Relaxed structures: Pm-3m HoTl(110) on Pn-3m Cu2O(110)

4 cells of HoTl(110) on 3 of Cu2O(110), with [001] along [1-11]; the film is strained by −1.6% and −1.6% in the plane and +1.9% along its normal. The learned potential PET-MAD placed the film on the substrate, for up to three pairs of terminations. DFT then relaxed up to 6 Å on each side of the interface, with the rest of the substrate held and the rest of the film rigid, and the same atoms of each slab alone.

The interface (96 Cu, 20 Ho, 48 O and 20 Tl atoms), relaxed in r2SCAN+rVV10:
184
Lattice="4.2398 5.996 0 -8.4796 5.996 0 0 0 50.4" pbc="T T F"
Cu -2.422 3.002 7.472
Cu 1.818 3.002 7.472
Cu -2.422 8.998 7.472
O -4.191 3.002 8.124
O 0.049 3.002 8.124
O -4.191 8.998 8.124
O -6.235 6.001 8.154
O -1.995 6.001 8.154
O 2.245 6.001 8.154
Cu -0.877 1.411 8.283
Cu -5.115 4.595 8.287
Cu -0.875 4.595 8.287
Cu -5.117 7.407 8.283
Cu -0.877 7.407 8.283
Cu -5.115 10.591 8.287
Cu -7.337 6.001 9.601
Cu -3.097 6.001 9.601
Cu 1.143 6.001 9.601
Cu -3.316 2.997 9.787
Cu 0.923 2.997 9.787
Cu -3.316 8.993 9.787
Cu -1 1.518 11.144
Cu -5.236 4.486 11.138
Cu -0.996 4.486 11.138
O -8.429 6.001 11.101
O -4.189 6.001 11.101
O 0.05 6.001 11.101
Cu -5.24 7.514 11.144
Cu -1 7.514 11.144
Cu -5.236 10.482 11.138
O -2.087 3.004 11.167
O -6.327 9 11.167
O -2.087 9 11.167
Cu -3.18 2.998 12.623
Cu 1.06 2.998 12.623
Cu -7.42 5.996 12.623
Cu -3.18 5.996 12.623
Cu 1.06 5.996 12.623
Cu -3.18 8.994 12.623
Cu -1.06 1.499 14.122
O -4.24 2.998 14.122
O 0 2.998 14.122
Cu -5.3 4.497 14.122
Cu -1.06 4.497 14.122
Cu 3.18 4.497 14.122
O -6.36 5.996 14.122
O -2.12 5.996 14.122
O 2.12 5.996 14.122
Cu -5.3 7.495 14.122
Cu -1.06 7.495 14.122
O -4.24 8.994 14.122
Cu -3.18 2.998 15.621
Cu 1.06 2.998 15.621
Cu -7.42 5.996 15.621
Cu -3.18 5.996 15.621
Cu 1.06 5.996 15.621
Cu -3.18 8.994 15.621
O 0 0 17.12
Cu -1.06 1.499 17.12
O -2.12 2.998 17.12
O 2.12 2.998 17.12
Cu -5.3 4.497 17.12
Cu -1.06 4.497 17.12
Cu 3.18 4.497 17.12
O -4.24 5.996 17.12
O 0 5.996 17.12
Cu -5.3 7.495 17.12
Cu -1.06 7.495 17.12
O -2.12 8.994 17.12
Cu -3.18 2.998 18.619
Cu 1.06 2.998 18.619
Cu -7.42 5.996 18.619
Cu -3.18 5.996 18.619
Cu 1.06 5.996 18.619
Cu -3.18 8.994 18.619
Cu -1.06 1.499 20.118
O -4.24 2.998 20.118
O 0 2.998 20.118
Cu -5.3 4.497 20.118
Cu -1.06 4.497 20.118
Cu 3.18 4.497 20.118
O -6.36 5.996 20.118
O -2.12 5.996 20.118
O 2.12 5.996 20.118
Cu -5.3 7.495 20.118
Cu -1.06 7.495 20.118
O -4.24 8.994 20.118
Cu -3.18 2.998 21.617
Cu 1.06 2.998 21.617
Cu -7.42 5.996 21.617
Cu -3.18 5.996 21.617
Cu 1.06 5.996 21.617
Cu -3.18 8.994 21.617
O 0 0 23.116
Cu -1.06 1.499 23.116
O -2.12 2.998 23.116
O 2.12 2.998 23.116
Cu -5.3 4.497 23.116
Cu -1.06 4.497 23.116
Cu 3.18 4.497 23.116
O -4.24 5.996 23.116
O 0 5.996 23.116
Cu -5.3 7.495 23.116
Cu -1.06 7.495 23.116
O -2.12 8.994 23.116
Cu -3.18 2.998 24.615
Cu 1.06 2.998 24.615
Cu -7.42 5.996 24.615
Cu -3.18 5.996 24.615
Cu 1.06 5.996 24.615
Cu -3.18 8.994 24.615
O -0.119 3.164 25.978
Cu 3.127 4.489 25.978
O -4.288 8.972 26.046
Cu -1.118 1.627 26.078
Cu -5.21 4.398 26.136
Cu -1.156 4.676 26.091
O -6.31 5.883 26.072
O 2.15 6.058 26.052
Cu -5.38 7.482 26.058
Cu -1.046 7.571 26.15
O -2.252 6.159 26.21
O -4.065 2.962 26.253
Cu -7.679 5.992 27.307
Cu 0.945 6.147 27.437
Cu 1.079 3.083 27.463
Cu -3.309 8.9 27.613
Cu -2.844 3.344 27.75
Cu -3.45 6.044 27.656
Cu 2.833 4.375 28.526
O 3.702 6.071 28.558
Cu -5.7 7.907 28.64
Cu -1.011 2.002 28.818
Cu -5.516 4.429 28.814
Cu -0.887 4.413 28.764
O -0.156 6.287 28.868
O -4.774 6.147 28.968
O -2.213 8.82 29.082
Cu -1.925 6.849 29.594
Cu 1.07 3.253 29.822
Cu -7.583 6.088 29.825
Cu -3.01 4.559 29.933
O -1.728 1.389 30.738
Ho 0.848 6.198 30.686
O -4.762 8.373 30.782
Ho -2.972 9.309 31.002
Ho -5.056 6.384 31.111
Ho -1.16 3.139 31.573
Tl -4.212 3.379 32.156
Tl 2.063 3.601 32.235
Tl -2.046 6.315 32.176
Tl -8.198 6.221 32.28
Tl -6.191 5.014 34.522
Tl -2.185 1.8 34.603
Tl 0.145 5.018 34.587
Tl -4.337 7.803 34.569
Ho -1.167 7.983 34.615
Ho 0.961 1.993 34.725
Ho -3.019 4.84 34.709
Ho 3.365 4.834 34.736
Tl 0.03 0.382 37.365
Tl -4.21 3.38 37.365
Ho -1.03 3.38 37.365
Tl 2.15 3.379 37.365
Ho -5.27 6.378 37.365
Tl -2.09 6.378 37.365
Ho 1.09 6.378 37.365
Ho -3.15 9.376 37.365
Tl -2.086 1.88 40.087
Ho 1.092 1.88 40.07
Tl -6.325 4.878 40.087
Ho -3.148 4.878 40.07
Tl 0.034 4.878 40.087
Ho 3.212 4.878 40.07
Tl -4.206 7.876 40.087
Ho -1.028 7.876 40.07
Ho -1.029 3.366 42.822
Ho -5.269 6.364 42.822
Ho 1.091 6.364 42.822
Ho -3.149 9.362 42.822
Tl 0.035 0.367 42.915
Tl -4.205 3.365 42.915
Tl 2.155 3.365 42.915
Tl -2.085 6.363 42.915

The strained slab of Pm-3m HoTl(110) alone (20 Ho and 20 Tl atoms), relaxed in r2SCAN+rVV10:
40
Lattice="4.2398 5.996 0 -8.4796 5.996 0 0 0 25.6" pbc="T T F"
Tl -3.912 3.12 7.303
Tl -8.118 6.175 7.323
Tl -1.759 6.176 7.322
Tl -6.033 9.115 7.303
Ho -0.753 3.171 7.432
Ho -4.965 6.144 7.414
Ho 1.395 6.143 7.415
Ho -2.873 9.166 7.433
Tl -1.95 1.801 10.169
Ho 1.229 1.841 10.17
Tl -6.167 4.835 10.166
Ho -2.981 4.805 10.162
Tl 0.192 4.836 10.166
Ho 3.379 4.805 10.163
Tl -4.069 7.797 10.169
Ho -0.891 7.837 10.17
Tl 0.103 0.407 12.875
Tl -4.136 3.405 12.875
Ho -0.956 3.405 12.875
Tl 2.223 3.405 12.875
Ho -5.196 6.403 12.875
Tl -2.016 6.403 12.875
Ho 1.163 6.403 12.875
Ho -3.076 9.401 12.875
Tl -2.012 1.905 15.597
Ho 1.165 1.905 15.581
Tl -6.252 4.904 15.597
Ho -3.075 4.903 15.581
Tl 0.108 4.904 15.597
Ho 3.285 4.903 15.581
Tl -4.132 7.902 15.597
Ho -0.955 7.901 15.581
Ho -0.956 3.391 18.332
Ho -5.196 6.389 18.332
Ho 1.164 6.389 18.332
Ho -3.076 9.387 18.332
Tl 0.109 0.392 18.425
Tl -4.131 3.39 18.425
Tl 2.229 3.39 18.425
Tl -2.011 6.388 18.425
